Relaxed structures: amorphous Sn50Si30Hf14In6 oxide

A learned potential made each cell by melting and quenching, and DFT then relaxed it at 0 K.

A cell of the glass, with its volume free (Hf5In2O67Si10Sn17), relaxed in r2SCAN+rVV10:
101
Lattice="11.129 0 0 0 11.129 0 0 0 11.129" pbc="T T T"
Si 2.682 7.127 0.058
O 0.032 1.569 0.189
O 0.018 4.257 0.192
Si 4.784 4.941 0.156
O 3.355 5.71 0.341
O 1.119 7.198 0.343
O 8.132 1.506 0.357
O 8.315 4.339 0.524
Sn 7.753 6.205 0.581
O 3.554 8.342 0.829
O 9.628 9.934 0.829
O 9.584 7.106 0.959
O 4.072 0.276 1.059
Si 0.196 2.928 1.072
O 5.146 4.13 1.494
In 1.889 0.552 1.579
O 1.706 2.666 1.73
Sn 8.218 2.843 1.789
Sn 0.096 6.515 1.986
O 10.288 2.963 2.369
O 1.428 5.227 2.423
Si 4.208 8.193 2.39
O 0.095 0.332 2.501
O 7.344 6.109 2.62
O 4.829 6.758 2.638
O 5.145 9.53 2.554
Si 4.534 11.06 2.614
O 0.361 8.322 2.716
Hf 10.25 9.717 2.767
O 5.572 1.012 3.108
O 8.548 1.209 3.196
Hf 5.556 4.949 3.226
O 7.025 3.351 3.334
O 2.924 8.474 3.286
O 3.087 0.144 3.377
Sn 1.806 3.68 3.523
O 10.09 5.898 3.713
O 3.669 4.133 3.914
Hf 10.369 1.495 4.117
O 8.993 8.775 4.141
Sn 8.384 6.869 4.173
Sn 6.955 1.405 4.401
O 1.242 1.933 4.401
O 10.625 10.664 4.618
Si 2.909 8.389 4.915
O 6.747 7.48 5.133
O 7.157 10.635 5.079
O 2.55 6.866 5.206
O 9.899 3.166 5.29
O 1.244 4.579 5.274
O 5.29 5.315 5.272
Hf 2.149 0.305 5.42
O 1.87 9.51 5.414
O 4.349 8.847 5.494
Sn 3.297 5.145 5.724
Sn 10.452 5.083 5.671
O 8.281 5.459 5.705
O 6.41 2.476 5.91
Sn 9.238 10.003 5.927
O 9.196 0.929 5.971
Sn 6.159 9.172 6.041
O 3.939 0.51 6.221
O 10.41 6.931 6.336
O 3.277 3.411 6.717
Sn 6.534 5.972 6.661
O 1.186 0.716 7.094
O 7.931 9.123 7.112
O 10.683 9.383 7.124
Sn 9.518 2.41 7.237
Si 6.401 2.785 7.492
Si 11.013 7.866 7.511
O 10.336 4.231 7.624
O 3.751 6.004 7.565
O 1.483 7.55 7.609
Si 4.568 0.406 7.69
O 5.721 10.381 7.708
O 6.125 4.357 7.772
O 6.09 7.551 7.759
O 5.152 1.891 8.166
O 7.795 2.34 8.166
Si 2.517 6.635 8.404
Sn 3.424 3.682 8.609
O 3.449 11.117 8.828
O 10.411 1.784 8.936
O 1.905 5.189 8.963
O 10.436 7.464 8.996
Hf 6.923 8.972 9.024
Sn 1.212 0.57 9.057
O 1.936 2.484 9.335
In 0.271 3.878 9.357
O 3.012 7.588 9.647
O 8.4 10.177 9.648
O 10.903 10.405 9.678
O 4.589 3.848 10.109
O 7.939 7.654 10.256
O 5.561 9.457 10.327
Sn 9.786 8.618 10.435
Sn 9.515 0.507 10.557
Sn 3.829 10.132 10.631
O 1.96 10.715 10.839
O 5.923 6.051 10.971

A cell of the glass, with its volume free (Hf5In2O67Si10Sn17), relaxed in r2SCAN+rVV10:
101
Lattice="11.3194 0 0 0 11.3194 0 0 0 11.3194" pbc="T T T"
Sn 5.273 6.028 0.033
Sn 5.055 3.207 0.246
O 5.753 9.849 0.171
O 6.456 1.622 0.345
O 8.777 9.33 0.625
O 0.701 7.202 0.677
Si 8.054 1.684 0.948
O 4.177 7.64 0.902
O 9.399 5.845 0.989
O 1.35 4.702 1.123
O 6.872 6.844 1.066
O 2.585 0.041 1.192
Sn 6.955 8.775 1.253
O 5.874 4.609 1.472
O 3.63 2.885 1.587
O 8.259 3.081 1.684
O 11.203 10.976 1.704
Sn 7.83 4.994 1.834
Sn 11.146 5.786 1.846
O 8.223 0.428 1.939
Si 2.587 4.058 2.044
Si 1.432 10.868 2.17
Sn 2.975 7.263 2.421
O 1.703 9.189 2.401
Sn 9.475 10.301 2.426
O 3.425 5.375 2.544
O 10.402 8.557 3.053
O 7.544 9.239 3.05
O 1.701 3.327 3.189
O 1.145 6.919 3.267
O 10.581 4.934 3.503
Si 0.63 8.471 3.458
O 1.598 0.139 3.655
O 7.933 5.187 3.762
O 3.976 8.207 3.814
O 9.269 10.667 4.444
Si 9.355 5.067 4.566
Sn 2.448 2.769 4.86
O 0.923 9.13 4.915
Sn 7.391 9.815 4.977
O 6.415 0.177 5.116
O 3.379 4.349 5.394
O 9.482 6.422 5.441
Si 4.345 8.365 5.357
O 3.371 1.185 5.458
O 9.402 3.685 5.466
O 0.806 1.881 5.644
Hf 1.87 11.152 5.583
O 5.937 8.568 5.656
In 10.355 9.431 5.803
O 3.668 9.796 5.944
Sn 10.255 2.107 6.211
O 4.03 7.114 6.335
O 8.464 8.851 6.358
O 6.137 3.277 6.588
Sn 6.472 1.37 6.653
O 0.079 11.044 6.654
O 8.572 1.201 6.849
O 1.456 6.318 6.751
Sn 3.132 5.292 7.053
Sn 8.988 6.926 7.303
O 10.751 8.004 7.415
O 7.219 5.987 7.509
Si 3.963 10.381 7.524
O 5.214 0.113 7.714
O 2.528 11.127 7.684
In 5.621 7.293 7.814
Si 0.911 7.365 7.807
O 10.14 5.419 7.925
O 1.707 8.758 7.931
O 4.804 5.324 8.135
O 10.526 2.593 8.16
Sn 6.568 4.191 8.314
O 2.201 4.157 8.365
O 4.474 9.067 8.361
Hf 0.647 10.381 8.58
O 6.784 1.862 8.742
Si 10.066 4.115 8.828
O 9.961 10.946 8.832
Hf 8.833 1.38 9.039
O 8.494 3.623 8.971
O 8.38 7.974 8.968
O 1.047 6.75 9.395
O 7.565 10.921 9.586
Sn 5.805 0.488 9.941
O 5.42 7.416 9.946
Hf 9.043 9.498 9.906
O 1.064 0.248 9.973
O 10.964 4.306 10.131
O 11.072 8.952 10.064
O 3.987 10.883 10.076
O 4.36 1.969 10.165
Hf 1.66 4.442 10.21
O 6.231 4.436 10.296
Sn 4.193 8.929 10.497
Si 0.913 7.921 10.584
O 2.248 8.82 10.638
Sn 2.634 0.978 10.79
O 1.798 2.691 10.888
O 9.009 1.542 10.967
O 3.667 4.879 11.01

A cell of the glass, with its volume free (Hf4In2O65Si10Sn17), relaxed in r2SCAN+rVV10:
98
Lattice="10.9166 0 0 0 10.9166 0 0 0 10.9166" pbc="T T T"
Si 5.192 4.904 0.123
Hf 6.777 10.524 0.244
O 6.46 3.924 0.411
O 5.241 0.825 0.592
Sn 1.44 1.876 0.577
O 3.611 9.664 0.651
O 0.612 3.574 0.863
Si 7.989 4.005 0.941
O 8.494 5.544 1.022
O 3.976 4.648 1.119
O 0.694 6.412 1.107
Sn 7.162 7.082 1.147
O 0.31 9.056 1.573
O 5.931 8.913 1.675
Si 4.55 1.293 1.935
O 3.054 2.026 1.893
O 0.625 0.808 2.048
O 7.582 0.052 2.1
O 8.253 3.173 2.267
Sn 3.959 8.899 2.425
O 2.82 7.317 2.475
O 8.401 8.043 2.486
O 6.089 6.177 2.592
Si 1.492 6.389 2.552
Si 0.631 10.221 2.581
O 5.352 2.481 2.694
Sn 3.529 3.838 2.849
O 4.41 0.056 3.041
O 1.902 4.909 3.073
O 2.134 9.938 3.326
In 7.311 1.794 3.358
Sn 7.03 9.468 3.358
O 0.407 6.98 3.733
O 10.469 10.061 3.819
Sn 9.259 7.155 4.097
O 5.187 8.63 4.08
Sn 6.478 5.279 4.266
O 8.413 5.407 4.334
O 4.559 4.613 4.381
Sn 2.964 0.368 4.612
O 3.34 2.329 4.64
O 7.109 0.142 4.658
O 7.981 8.611 4.93
O 6.611 3.107 5.042
O 1.039 0.766 5.346
Si 0.047 10.316 5.347
O 2.992 7.43 5.601
O 9.416 2.654 5.704
Sn 4.661 3.214 5.912
O 5.914 6.324 5.919
Sn 1.071 7.165 5.851
O 9.891 7.119 5.97
Hf 4.725 8.051 5.961
O 0.89 9.143 5.954
O 3.934 10.326 6.02
O 1.184 5.199 6.127
O 9.701 10.889 6.194
Sn 7.867 10.1 6.358
Hf 10.898 1.898 6.834
Sn 7.805 2.624 6.773
O 6.049 9.368 6.913
O 3.873 4.608 7.129
O 6.93 0.868 7.203
O 4.164 1.966 7.452
O 1.241 3.226 7.537
O 6.386 3.754 7.479
Si 0.773 5.069 7.703
Hf 4.893 0.067 7.751
O 8.443 8.751 7.837
Sn 5.613 5.531 7.917
O 0.621 6.889 7.862
Sn 9.455 6.878 7.975
O 0.574 0.452 8.068
O 10.082 4.864 8.136
O 4.959 7.416 8.117
O 9.22 2.159 8.266
O 7.456 6.378 8.434
Sn 3.024 3.502 8.689
Sn 6.696 8.285 8.821
O 3.491 10.181 8.852
O 1.659 4.976 9.145
O 6.012 10.13 9.307
O 4.67 4.545 9.514
Si 0.235 10.869 9.527
O 10.317 9.54 9.754
Si 9.067 1.971 9.885
O 2.772 2.167 10.048
O 9.897 6.802 10.004
O 2.037 8.258 9.988
Si 2.796 9.658 10.195
O 7.911 0.994 10.326
O 10.512 1.294 10.31
O 1.582 10.797 10.491
O 8.943 3.438 10.586
In 10.77 4.949 10.561
O 7.538 8.53 10.663
O 5.736 6.425 10.807
Sn 0.275 8.061 10.816

A cell of the glass, with its volume free (Hf5In2O65Si10Sn16), relaxed in r2SCAN+rVV10:
98
Lattice="10.6902 0 0 0 10.6902 0 0 0 10.6902" pbc="T T T"
Hf 4.175 2.577 0.041
O 1.516 9.167 0.063
Hf 10.488 10.123 0.094
Si 7.257 0.619 0.294
O 7.342 8.027 0.589
Si 4.627 10.161 0.559
O 2.416 2.78 0.945
Si 0.946 2.124 1.242
O 8.118 4.849 1.235
O 10.501 6.091 1.22
O 5.078 3.549 1.443
O 5.616 6.178 1.39
O 4.475 8.839 1.421
O 4.456 0.85 1.458
O 0.064 3.472 1.56
O 7.753 0.622 1.827
O 9.928 9.412 1.794
In 1.524 5.16 1.961
Si 5.142 4.903 2.283
Sn 6.207 8.145 2.331
O 0.945 0.967 2.367
Sn 10.198 7.615 2.404
O 1.633 7.287 2.729
Si 8.01 4.421 2.785
O 8.387 2.862 2.946
O 3.63 4.982 2.946
O 8.065 7.392 3.026
Si 7.595 1.477 3.192
O 6.454 4.672 3.365
Sn 4.556 0.656 3.516
O 6.089 9.93 3.548
O 6.126 1.933 3.712
O 4.964 7.342 3.661
O 2.951 10.046 3.733
O 3.126 2.119 3.927
O 1.116 4.578 3.916
O 9.025 5.138 3.875
Sn 3.124 7.94 3.947
Sn 1.583 0.895 4.239
O 10.162 7.918 4.444
O 8.253 0.69 4.481
O 0.167 2.283 4.776
Hf 2.923 4.309 4.823
Sn 8.376 6.856 4.957
O 2.935 6.255 5.209
O 0.178 10.428 5.169
Sn 10.408 4.262 5.321
O 7.347 8.473 5.541
O 4.851 0.313 5.581
O 1.836 8.478 5.614
Si 0.254 8.843 5.567
O 4.477 3.403 5.746
In 6.591 3.848 5.667
Hf 6.781 10.376 5.66
O 6.806 5.957 5.842
O 8.71 3.263 5.939
Sn 9.55 1.369 5.98
O 9.668 5.924 6.321
O 4.448 8.112 6.276
O 1.526 4.096 6.429
O 2.471 1.157 6.506
O 6.589 1.88 6.825
O 8.493 0.012 6.918
Sn 4.436 1.744 6.89
Sn 2.807 7.275 7.025
O 10.242 8.564 6.952
Sn 6.141 7.555 7.063
O 0.008 1.744 7.539
O 5.926 4.275 7.656
O 3.703 5.523 7.666
O 6.333 9.616 7.663
Si 1.51 1.326 7.857
O 1.185 6.386 7.966
O 7.958 7.571 8.001
Sn 9.941 6.967 8.177
Sn 2.056 4.471 8.411
Sn 8.182 9.521 8.496
O 1.464 10.562 8.598
O 2.334 2.457 8.697
O 3.003 8.342 8.662
O 4.907 2.018 8.807
Sn 6.898 2.853 8.759
Si 5.004 5.125 8.779
O 5.61 6.692 8.904
O 8.762 3.145 9.261
O 9.803 8.716 9.43
Si 2.412 9.554 9.476
O 8.963 5.903 9.627
O 3.78 4.414 9.732
O 0.809 4.578 9.884
O 6.216 4.554 9.929
O 8.495 0.166 10.013
O 3.63 10.503 10.022
Sn 7.089 6.245 10.542
O 6.611 2.033 10.602
Hf 9.721 4.248 10.585
O 0.246 1.397 10.666
O 6.133 10.203 10.655

A cell of the glass, with its volume free (Hf5In2O67Si10Sn17), relaxed in r2SCAN+rVV10:
101
Lattice="10.9624 0 0 0 10.9624 0 0 0 10.9624" pbc="T T T"
O 7.021 4.363 0.277
O 6.216 1.697 0.358
O 9.555 4.288 0.487
Hf 0.474 7.893 0.498
Sn 3.373 9.645 0.453
O 1.213 4.282 0.756
O 5.335 6.55 0.791
Sn 6.322 8.4 0.95
O 1.437 9.556 1.027
Si 2.244 1.621 1.064
O 3.306 0.453 1.426
O 0.728 1.171 1.403
O 7.435 10.134 1.432
Sn 6.615 3.077 1.743
O 4.761 4.104 1.794
O 8.336 2.001 1.872
Si 4.638 5.758 2.012
O 4.474 8.836 2.095
O 10.271 8.953 2.137
O 3.078 6.024 2.154
O 2.614 2.738 2.34
O 0.407 6.577 2.378
O 7.516 7.748 2.504
Sn 1.533 4.888 2.552
Sn 0.663 10.557 2.631
Si 4.097 3.014 2.93
Sn 8.554 9.476 2.988
O 5.41 2.117 3.113
O 9.656 0.254 3.161
Si 9.251 1.859 3.199
O 10.459 2.89 3.294
O 7.227 4.299 3.413
O 5.427 6.106 3.405
O 1.618 9 3.563
Sn 7.567 6.257 3.779
Hf 3.619 8.728 4.061
O 3.843 3.945 4.226
Sn 0.511 7.373 4.335
O 4.265 10.579 4.329
O 1.11 0.657 4.354
O 1.106 4.593 4.409
O 8.473 2.023 4.622
O 9.33 6.89 4.57
O 2.482 6.875 4.68
O 7.932 9.307 4.847
Sn 5.604 4.48 5.008
In 0.298 2.674 5.176
O 5.022 8.15 5.28
O 10.687 8.977 5.368
O 6.536 0.552 5.496
Si 4.921 0.295 5.593
O 6.828 6.011 5.647
O 4.272 1.766 5.801
Si 7.423 1.891 5.823
Sn 2.314 5.281 5.972
O 2.539 9.314 6.02
Sn 0.924 10.544 6.041
O 6.58 3.211 6.1
O 2.062 3.16 6.234
Sn 8.969 8.262 6.193
O 0.471 6.279 6.252
O 4.32 5.373 6.358
O 10.706 1.172 6.59
Hf 5.349 7.11 6.839
Si 3.121 2.099 6.886
O 10.115 3.716 7.021
O 4.945 10.445 7.063
O 2.361 0.703 7.185
O 8.056 1.413 7.255
O 7.104 8.225 7.338
In 7.053 10.408 7.618
O 9.353 6.964 7.701
O 9.184 9.71 7.674
Sn 3.107 9.75 7.906
O 1.849 5.16 8.008
Hf 10.708 5.415 7.955
O 0.791 9.747 7.963
O 3.805 7.799 8.062
Sn 9.777 2.052 8.175
O 3.761 2.812 8.162
O 5.88 6.378 8.798
Si 10.376 9.915 8.827
Sn 7.77 6.965 9.01
O 8.609 5.078 9.137
O 10.024 0.461 9.419
O 0.247 3.693 9.397
Sn 2.58 3.78 9.386
O 7.105 10.583 9.593
O 3.065 10.496 9.663
O 8.502 2.528 9.799
Sn 4.164 6.912 9.929
O 10.418 8.857 10.043
O 0.063 6.132 10.157
O 3.674 5.07 10.285
Si 8.322 4.061 10.386
O 5.021 8.765 10.425
O 2.472 2.257 10.591
Si 10.958 4.611 10.761
O 2.456 7.741 10.759
O 7.85 7.751 10.758
Hf 7.797 0.727 10.942

A cell of the glass, with its volume free (Hf4In2O65Si10Sn17), relaxed in r2SCAN+rVV10:
98
Lattice="10.741 0 0 0 10.741 0 0 0 10.741" pbc="T T T"
O 10.05 2.16 0.16
O 9.602 10.312 0.236
Si 4.569 2.612 0.337
Sn 7.925 2.288 0.452
O 4.414 0.99 0.573
O 9.978 5.594 0.749
Si 9.468 8.791 0.736
O 6.03 3.278 0.766
Sn 0.425 0.614 0.995
O 4.042 5.954 0.981
O 3.461 3.342 1.227
O 1.561 5.808 1.228
Sn 0.048 3.89 1.3
Sn 5.901 5.502 1.34
O 0.202 8.179 1.282
O 7.768 6.142 1.466
O 2.157 10.298 1.459
Si 3.731 0.148 1.835
O 8.689 3.45 1.94
O 7.726 1.065 2.115
Si 2.879 6.087 2.126
O 8.532 8.603 2.082
O 1.026 2.377 2.172
O 4.55 9.589 2.257
O 10.555 10.482 2.741
Sn 9.239 6.29 2.831
O 2.794 7.59 2.835
Sn 1.215 8.869 2.905
O 3.405 1.171 3.046
O 5.538 6.829 2.984
Sn 2.829 3.019 3.084
O 6.361 4.516 3.071
O 10.566 4.688 3.262
O 2.952 4.976 3.304
Sn 8.486 10.226 3.307
Sn 7.468 2.765 3.51
O 10.627 7.478 3.827
Hf 4.966 8.572 3.98
O 6.707 9.612 4.148
O 5.788 2.053 4.234
Si 6.168 5.843 4.156
O 7.887 6.087 4.359
O 8.135 0.984 4.684
O 1.577 9.425 4.845
O 4.434 10.4 4.755
Sn 10.496 3.492 4.929
O 2.014 3.106 4.966
O 8.503 3.553 5.024
O 5.083 4.927 5.032
O 9.438 9.602 5.055
O 10.729 1.618 5.433
O 6.032 7.129 5.371
Hf 6.164 0.548 5.453
Sn 0.081 8.376 5.744
O 3.677 8.102 5.812
Sn 3.208 10.056 6.222
Sn 9.373 0.49 6.327
O 0.316 4.759 6.3
Si 2.59 2.539 6.408
O 4.169 2.941 6.481
Si 4.839 4.419 6.515
Hf 7.513 6.431 6.533
O 9.454 7.088 6.525
O 2.34 0.994 6.648
O 1.071 7.05 6.93
O 7.726 10.258 6.992
O 6.661 1.854 7.054
O 6.3 4.671 7.24
Si 10.334 5.836 7.246
O 5.015 10.592 7.182
O 8.759 4.963 7.328
O 3.717 5.258 7.396
O 10.729 9.92 7.376
Sn 3.032 7.233 7.537
O 1.883 3.21 7.749
O 9.38 1.998 7.8
Sn 7.749 3.251 7.846
O 2.453 9.313 7.914
O 7.253 7.334 8.223
Sn 6.499 10.74 8.49
O 4.614 7.721 8.555
Si 1.059 9.829 8.646
In 0.303 2.36 8.914
O 10.411 5.855 8.873
Sn 2.816 4.375 9.179
O 2.333 6.291 9.285
Si 6.028 7.726 9.25
O 1.094 0.494 9.531
O 4.274 3.116 9.541
O 7.075 1.459 9.639
O 0.889 8.613 9.634
O 8.129 3.852 9.742
O 6.368 9.229 9.782
In 8.356 5.915 10.043
O 1.183 3.758 10.214
O 6.243 6.421 10.25
O 9.232 7.764 10.276
Hf 0.643 6.82 10.404
